Relaxed structures from a DFT study of gaseous AlH(SH); name: hydrido(sulfanyl)aluminium

They can include metastable forms and fragments. An ion may have rearranged or come apart. Learned potentials proposed many of the starting structures.

The neutral form of AlH(SH) (1 Al, 2 H and 1 S atoms, doublet), relaxed in ωB97X-D3(BJ):
4
pbc="F F F"
Al 0.827 -0.463 -0.165
H 0.67 -1.607 -1.266
S -1.019 0.632 0.254
H -0.478 1.438 1.177

The cation of AlH(SH) (1 Al, 2 H and 1 S atoms, charge +1, singlet), relaxed in ωB97X-D3(BJ):
4
pbc="F F F"
Al 0.176 -0.567 -0.448
H 1.094 -1.673 -1.018
S -1.106 0.919 0.293
H -0.163 1.322 1.172

The anion of AlH(SH) (1 Al, 2 H and 1 S atoms, charge -1, singlet), relaxed in ωB97X-D3(BJ):
4
pbc="F F F"
Al 1.032 -0.61 -0.132
H 0.267 -1.414 -1.4
S -0.883 0.652 0.252
H -0.416 1.372 1.28
